Relaxed structures from a DFT study of interstitial N in a stack of amorphous HfO2 between TiN(111) electrodes with 5.2 more O per nm²

They can include metastable forms and reference structures, such as a clean host or a free molecule. Learned potentials proposed many of the starting structures, and made any amorphous part.

A periodic cell (Hf53N46O118Ti60), relaxed in r2SCAN:
277
Lattice="10.79 0 0 0.415 10.782 0 -0.3295 0.1799 26.0816" pbc="T T T"
Ti 0.102 2.37 -0.001
Ti 8.905 4.561 0.023
Ti 9.642 7.377 0.005
Ti 8.029 1.691 0.051
Ti 5.914 3.856 0.089
Ti 6.719 6.713 0.069
Ti 4.748 8.878 0.065
Ti 7.607 9.662 0.055
N 8.472 0.019 1.144
N 0.542 0.726 1.144
N 3.429 1.438 1.115
N 6.345 2.155 1.142
N 1.361 3.619 1.099
N 4.241 4.351 1.097
N 7.201 5.028 1.145
N 2.216 6.499 1.102
N 8.005 7.933 1.136
N 10.913 8.632 1.093
N 3.034 9.396 1.096
N 9.259 2.896 1.16
N 10.092 5.767 1.151
N 5.102 7.212 1.185
N 5.965 10.1 1.166
Ti 9.683 1.202 2.323
Ti 1.775 1.92 2.311
Ti 4.695 2.647 2.318
Ti 7.589 3.359 2.342
Ti 10.505 4.099 2.329
Ti 2.622 4.816 2.293
Ti 5.506 5.529 2.326
Ti 8.429 6.241 2.331
Ti 0.545 6.973 2.286
Ti 3.451 7.682 2.311
Ti 9.272 9.122 2.337
Ti 1.38 9.851 2.32
Ti 4.285 10.569 2.316
Ti 6.769 0.503 2.35
Ti 6.365 8.398 2.356
N 2.204 0.255 3.575
N 5.115 0.971 3.594
N 8.026 1.682 3.605
N 0.13 2.399 3.582
N 3.026 3.121 3.558
N 5.943 3.836 3.586
N 8.85 4.548 3.598
N 0.959 5.281 3.563
N 3.862 6.011 3.566
N 6.775 6.719 3.594
N 9.678 7.436 3.578
N 1.795 8.169 3.563
N 4.699 8.894 3.585
N 7.611 9.593 3.609
N 10.51 10.31 3.588
Ti 1.376 3.582 4.834
Ti 4.282 4.321 4.809
Ti 7.204 5.056 4.846
Ti 10.087 5.749 4.839
Ti 2.199 6.477 4.803
Ti 10.943 8.632 4.844
Ti 0.537 0.715 4.866
Ti 3.451 1.425 4.853
Ti 6.369 2.157 4.863
Ti 9.265 2.857 4.885
Ti 5.1 7.204 4.855
Ti 8.017 7.901 4.87
Ti 3.068 9.362 4.852
Ti 5.937 10.079 4.879
Ti 8.857 10.792 4.872
N 4.689 2.632 6.017
N 2.601 4.796 5.957
N 5.549 5.531 5.997
N 8.43 6.201 6.039
N 0.568 6.956 5.982
N 3.458 7.691 6.048
N 9.288 9.092 6.033
N 6.79 0.482 6.063
N 9.672 1.194 6.073
N 1.788 1.918 6.052
N 7.616 3.352 6.072
N 10.516 4.057 6.063
N 6.369 8.387 6.089
N 1.348 9.813 6.065
N 4.3 10.572 6.059
Ti 2.201 0.207 7.143
Ti 3.054 3.19 7.131
Ti 5.88 3.86 7.139
Ti 0.968 5.303 7.099
Ti 3.872 5.911 7.073
Ti 9.701 7.371 7.076
Ti 1.807 8.142 7.14
Ti 5.161 0.974 7.189
Ti 0.136 2.355 7.206
Ti 8.855 4.546 7.231
Ti 6.803 6.673 7.219
Ti 4.706 8.932 7.206
Ti 7.674 9.597 7.214
Ti 8.037 1.622 7.273
Ti 10.39 10.34 7.262
O 4.255 4.343 8.291
O 5.055 7.164 8.31
O 3.44 1.485 8.356
O 6.35 2.348 8.411
O 1.382 3.628 8.371
O 7.157 4.936 8.442
O 8.16 7.819 8.431
O 2.89 9.363 8.424
O 9.294 2.803 8.499
O 10.203 5.813 8.534
O 10.94 8.565 8.533
O 6.069 10.041 8.475
O 0.565 0.634 8.555
O 2.266 6.287 8.605
N 8.872 10.754 8.734
Hf 3.844 6.874 9.85
Hf 9.65 7.515 9.886
Hf 1.366 9.903 9.912
Hf 6.809 3.684 10.034
Hf 1.167 4.809 9.977
Hf 7.366 10.252 10.057
Hf 3.494 1.641 10.26
Hf 9.389 1.821 10.324
O 7.346 1.566 10.597
O 5.175 5.5 10.704
O 2.619 8.227 10.758
O 5.317 8.208 10.83
O 2.986 10.776 10.835
O 5.025 0.304 10.908
O 4.986 2.889 10.898
O 10.634 3.533 10.873
O 10.845 6.248 10.991
O 2.385 3.192 11.105
O 7.946 5.644 11.094
O 8.136 8.366 11.076
O 10.857 8.802 11.111
O 2.615 5.732 11.344
O 0.163 0.627 11.405
Hf 6.465 6.789 11.79
Hf 4.282 9.567 11.935
Hf 4.052 4.341 12.105
Hf 8.95 4.242 12.226
Hf 1.286 7.364 12.165
O 7.67 10.512 12.237
Hf 6.13 1.484 12.302
O 6.972 3.475 12.361
O 9.354 2.238 12.514
Hf 0.842 2.978 12.706
O 2.402 9.165 12.966
Hf 8.729 9.044 13.109
O 10.739 4.619 13.236
O 5.464 5.419 13.207
O 2.241 1.348 13.254
O 4.734 2.753 13.394
O 4.772 8.144 13.411
Hf 1.134 10.777 13.397
O 5.142 10.832 13.424
O 7.383 7.473 13.451
O 10.482 7.865 13.453
O 2.558 4.006 13.746
O 9.937 10.581 13.877
O 1.976 6.737 14.08
O 6.835 1.576 14.324
Hf 6.266 3.836 14.435
Hf 9.003 1.736 14.539
O 0.212 1.853 14.457
O 8.402 3.733 14.506
Hf 3.233 2.221 14.823
Hf 3.226 8.326 14.77
O 7.699 9.544 14.91
O 9.032 6.195 15.132
Hf 6.214 7.439 15.119
O 1.965 9.977 15.199
Hf 6.074 10.85 15.194
Hf 10.809 6.865 15.271
Hf 2.792 5.15 15.532
O 4.242 6.69 15.502
O 4.544 3.92 15.617
O 6.563 5.528 15.632
O 5.064 9.119 15.78
O 4.189 1.061 16.144
O 0.892 5.21 16.226
O 10.261 8.623 16.151
O 2.309 2.943 16.412
Hf 8.512 4.787 16.43
O 8.716 1.076 16.514
O 1.897 7.549 16.468
O 6.962 3.273 16.639
Hf 8.697 9.765 16.849
O 7.19 8.133 16.967
Hf 1.237 9.461 17.005
O 9.878 3.393 17.242
O 6.838 10.802 17.258
Hf 5.421 4.768 17.541
O 3.341 5.22 17.529
O 9.761 6.119 17.622
O 1.567 0.51 17.671
O 3.365 9.084 17.751
O 7.308 5.431 17.945
O 10.433 10.366 17.918
Hf 10.507 1.579 18.026
Hf 5.428 9.191 17.954
Hf 3.141 1.888 18.131
Hf 7.134 1.9 18.192
O 5.045 7.099 18.232
O 5.141 2.828 18.254
Hf 0.379 4.747 18.265
Hf 2.964 7.088 18.266
Hf 8.219 7.113 18.616
O 8.592 9.171 18.832
O 1.062 2.825 19.002
O 1.206 8.666 18.968
O 4.559 10.857 18.997
O 8.983 1.664 19.306
O 1.586 5.979 19.397
Hf 2.655 10.144 19.57
O 7.238 3.409 19.724
O 5.095 5.041 19.741
O 6.256 1.126 19.871
O 9.881 4.635 19.905
O 5.966 8.823 19.893
O 3.392 2.738 20.003
Hf 10.296 9.422 19.959
O 0.492 0.32 20.112
O 3.414 7.842 20.182
O 7.461 6.582 20.339
Hf 5.334 3.063 20.445
Hf 5.35 6.846 20.587
Hf 1.764 1.91 20.906
Hf 8.874 3.12 20.872
Hf 5.588 10.6 20.963
Hf 9.463 6.321 21.168
O 0.086 7.82 21.192
Hf 1.924 6.76 21.296
O 3.24 10.809 21.497
O -0.085 2.593 21.869
O 4.941 1.581 22
O 3.673 6.013 21.993
O 10.082 10.162 22.012
O 8.499 4.7 22.18
O 0.604 5.495 22.208
O 7.318 10.216 22.178
O 7.779 2.067 22.358
O 2.51 3.295 22.436
O 5.626 4.027 22.401
O 5.065 9.101 22.441
O 6.221 6.795 22.486
O 8.852 7.614 22.635
O 1.889 8.377 22.58
Hf 8.471 0.393 23.231
Hf 7.051 8.496 23.185
Hf 10.708 8.541 23.27
Hf 3.365 9.487 23.348
Hf 0.694 3.76 23.357
Hf 3.788 4.589 23.383
Hf 5.976 2.219 23.545
Hf 7.087 5.244 23.461
O 8.911 9.403 24.498
O 0.985 9.897 24.631
O 6.617 0.649 24.679
O 4.38 2.901 24.709
O 7.174 3.567 24.742
O 2.214 4.948 24.658
O 5.193 5.565 24.722
O 9.331 1.36 24.809
O 1.342 2.258 24.773
O 10.16 4.256 24.827
O 7.987 6.417 24.839
O 0.161 7.211 24.796
O 3.26 8.001 24.809
O 3.929 10.746 24.815
O 6.116 8.59 24.934
Ti 1.809 0.497 26.004
Ti 0.602 5.53 26.049
Ti 3.554 6.29 26.05
Ti 4.754 1.142 26.073
Ti 2.678 3.265 26.071
Ti 1.485 8.36 26.054
Ti 10.25 10.509 26.065

A periodic cell (Hf53N45O118Ti60), relaxed in r2SCAN:
276
Lattice="10.79 0 0 0.415 10.782 0 -0.3295 0.1799 26.0816" pbc="T T T"
Ti 8.853 4.645 0.012
Ti 7.969 1.766 0.051
Ti 5.845 3.942 0.083
Ti 6.638 6.781 0.06
Ti 4.678 8.962 0.068
Ti 7.535 9.743 0.052
N 8.399 0.101 1.143
N 0.472 0.811 1.133
N 3.354 1.524 1.119
N 6.276 2.238 1.133
N 1.291 3.701 1.094
N 4.17 4.431 1.097
N 7.131 5.114 1.139
N 10.023 5.858 1.145
N 2.144 6.581 1.089
N 7.93 8.012 1.127
N 10.84 8.715 1.094
N 2.964 9.479 1.098
N 9.184 2.986 1.154
N 5.027 7.295 1.182
N 5.889 10.186 1.166
Ti 6.695 0.59 2.343
Ti 9.604 1.295 2.309
Ti 1.703 2.014 2.314
Ti 4.62 2.736 2.314
Ti 7.514 3.454 2.336
Ti 10.43 4.192 2.325
Ti 2.544 4.902 2.288
Ti 5.424 5.617 2.33
Ti 8.355 6.326 2.324
Ti 0.464 7.064 2.285
Ti 3.376 7.766 2.312
Ti 6.286 8.486 2.341
Ti 9.199 9.214 2.328
Ti 1.304 9.935 2.314
Ti 4.202 10.658 2.313
N 2.124 0.357 3.574
N 5.03 1.071 3.591
N 7.941 1.788 3.595
N 10.838 2.504 3.58
N 2.946 3.222 3.565
N 5.858 3.938 3.586
N 8.769 4.651 3.595
N 0.873 5.379 3.564
N 3.776 6.103 3.573
N 6.696 6.809 3.59
N 9.595 7.534 3.574
N 1.713 8.263 3.558
N 4.614 8.993 3.58
N 7.529 9.689 3.593
N 10.433 10.412 3.58
Ti 0.446 0.834 4.843
Ti 4.183 4.419 4.804
Ti 2.104 6.568 4.791
Ti 7.927 8.009 4.839
Ti 10.851 8.732 4.841
Ti 2.956 9.471 4.846
Ti 5.852 10.184 4.848
Ti 8.362 0.128 4.858
Ti 3.371 1.54 4.865
Ti 6.257 2.269 4.857
Ti 9.183 2.966 4.862
Ti 1.29 3.699 4.854
Ti 7.123 5.14 4.858
Ti 9.989 5.86 4.85
Ti 5.035 7.33 4.854
N 6.712 0.584 6.049
N 9.58 1.309 6.048
N 4.606 2.744 6.037
N 2.498 4.893 5.962
N 5.454 5.644 6.005
N 8.337 6.324 6.042
N 0.453 7.072 6.001
N 3.375 7.808 6.026
N 9.196 9.232 6.026
N 1.264 9.93 6.041
N 1.696 2.045 6.06
N 7.519 3.469 6.062
N 10.42 4.181 6.084
N 6.269 8.486 6.058
N 4.208 10.674 6.068
Ti 3.736 6.051 7.028
Ti 2.095 0.348 7.139
Ti 0.882 5.446 7.137
Ti 9.568 7.535 7.094
Ti 1.731 8.25 7.138
Ti 7.512 9.652 7.126
Ti 5.107 1.067 7.196
Ti 7.919 1.832 7.191
Ti 0.005 2.454 7.211
Ti 2.984 3.305 7.151
Ti 5.801 3.974 7.176
Ti 8.745 4.682 7.247
Ti 6.71 6.796 7.222
Ti 4.65 9.039 7.212
Ti 10.407 10.45 7.204
O 1.283 3.716 8.337
O 4.995 7.297 8.308
O 3.379 1.569 8.374
O 6.275 2.403 8.385
O 4.128 4.569 8.409
O 2.769 9.494 8.405
O 7.088 5.002 8.465
O 10.018 6.001 8.466
O 10.919 8.712 8.458
O 6.034 10.135 8.461
O 0.441 0.849 8.579
O 9.098 2.84 8.572
O 2.17 6.312 8.631
O 8.106 8.192 8.623
Hf 3.948 6.431 9.734
Hf 9.862 7.578 9.893
Hf 1.314 10.073 9.855
Hf 6.949 3.589 10.057
Hf 1.265 4.626 10.088
Hf 7.347 9.813 10.097
Hf 3.607 1.46 10.277
Hf 9.439 1.706 10.349
O 7.431 1.356 10.5
O 5.351 5.345 10.756
O 3.067 10.579 10.813
O 5.119 0.134 10.919
O 5.084 2.743 10.887
O 10.676 3.408 10.872
O 0.233 6.183 10.924
O 3.181 7.888 10.9
O 5.886 8.275 10.851
O 2.45 2.967 11.093
O 8.022 5.388 11.122
O 0.489 8.682 11.066
O 8.431 8.048 11.266
O 2.717 5.467 11.372
O 0.337 0.676 11.482
Hf 6.648 6.645 11.827
Hf 4.431 9.335 11.867
Hf 1.557 7.218 12.126
Hf 4.192 4.152 12.154
O 7.758 10.278 12.196
Hf 6.27 1.289 12.261
Hf 9.041 4.069 12.296
O 7.044 3.283 12.36
O 9.378 2.06 12.519
Hf 0.93 2.723 12.669
O 2.542 8.998 12.972
O 0.076 4.4 13.203
O 5.551 5.226 13.244
Hf 8.84 8.872 13.183
O 2.354 1.159 13.265
O 4.84 2.552 13.415
O 10.673 7.783 13.419
O 4.907 7.956 13.408
Hf 1.251 10.578 13.401
O 5.244 10.653 13.423
O 7.499 7.29 13.531
O 2.67 3.831 13.74
O 10.038 10.439 13.865
O 2.11 6.58 14.088
O 6.955 1.407 14.307
Hf 6.357 3.661 14.449
Hf 9.106 1.584 14.544
O 0.318 1.678 14.451
O 8.499 3.59 14.507
Hf 3.305 2.071 14.813
Hf 3.342 8.203 14.776
O 7.771 9.429 14.934
O 9.201 6.036 15.081
Hf 6.282 7.317 15.143
Hf 0.15 6.785 15.247
O 2.077 9.858 15.2
Hf 6.141 10.733 15.173
Hf 2.873 4.994 15.529
O 4.332 6.559 15.545
O 4.641 3.798 15.626
O 6.675 5.403 15.614
O 5.129 9.005 15.79
O 10.332 8.536 16.132
O 4.269 0.945 16.155
O 0.99 5.134 16.255
O 2.392 2.858 16.393
Hf 8.597 4.693 16.412
O 8.793 0.983 16.521
O 1.975 7.483 16.465
O 7.038 3.162 16.635
Hf 8.755 9.67 16.855
O 7.257 8.037 16.98
Hf 1.303 9.386 17.002
O 9.948 3.318 17.249
O 6.907 10.713 17.277
Hf 5.493 4.678 17.513
O 3.423 5.132 17.535
O 9.814 6.046 17.605
O 1.614 0.452 17.66
O 3.416 9.027 17.761
O 7.376 5.336 17.934
O 10.486 10.284 17.919
Hf 10.551 1.503 18.048
Hf 5.48 9.144 17.966
Hf 3.192 1.832 18.129
Hf 7.176 1.812 18.201
Hf 3.036 7.011 18.248
O 5.191 2.76 18.254
Hf 0.425 4.696 18.278
O 5.112 7.056 18.251
Hf 8.274 7.017 18.608
O 8.633 9.09 18.836
O 1.101 2.78 19.004
O 1.249 8.618 18.981
O 4.595 10.816 19.001
O 9.012 1.608 19.319
O 1.641 5.939 19.39
Hf 2.689 10.105 19.566
O 7.267 3.364 19.712
O 5.131 4.998 19.733
O 6.293 1.083 19.891
O 9.905 4.609 19.914
O 5.996 8.801 19.917
Hf 10.324 9.4 19.945
O 3.425 2.704 19.997
O 0.517 0.301 20.084
O 3.455 7.818 20.166
O 7.486 6.529 20.335
Hf 5.363 3.042 20.438
Hf 5.385 6.812 20.564
Hf 1.784 1.894 20.898
Hf 8.886 3.106 20.865
Hf 5.601 10.581 20.97
Hf 9.483 6.306 21.187
O 0.089 7.82 21.195
Hf 1.941 6.787 21.266
O 3.244 10.808 21.494
O -0.083 2.571 21.871
O 4.944 1.578 22
O 3.67 6.021 21.98
O 10.079 10.184 21.996
O 8.509 4.687 22.193
O 0.617 5.509 22.187
O 7.32 10.217 22.206
O 7.752 2.083 22.363
O 2.488 3.307 22.433
O 5.609 4.049 22.398
O 6.221 6.819 22.473
O 5.067 9.125 22.466
O 8.856 7.636 22.622
O 1.89 8.417 22.559
Hf 8.463 0.409 23.213
Hf 7.049 8.501 23.22
Hf 10.707 8.571 23.249
Hf 0.664 3.782 23.342
Hf 3.364 9.525 23.339
Hf 3.754 4.615 23.378
Hf 7.077 5.264 23.438
Hf 5.949 2.253 23.543
O 8.854 9.446 24.499
O 2.174 4.996 24.645
O 0.909 9.955 24.625
O 6.547 0.706 24.703
O 4.345 2.948 24.705
O 5.136 5.625 24.708
O 9.261 1.42 24.808
O 1.286 2.315 24.779
O 7.123 3.623 24.752
O 10.113 4.327 24.803
O 7.903 6.504 24.816
O 0.111 7.272 24.798
O 3.197 8.067 24.822
O 3.86 10.813 24.809
O 6.049 8.661 24.94
Ti 1.748 0.578 25.998
Ti 0.528 5.597 26.042
Ti 3.499 6.359 26.047
Ti 4.676 1.219 26.076
Ti 10.492 2.642 26.074
Ti 2.613 3.343 26.072
Ti 9.248 7.648 26.074
Ti 1.414 8.449 26.058
Ti 10.176 10.58 26.063
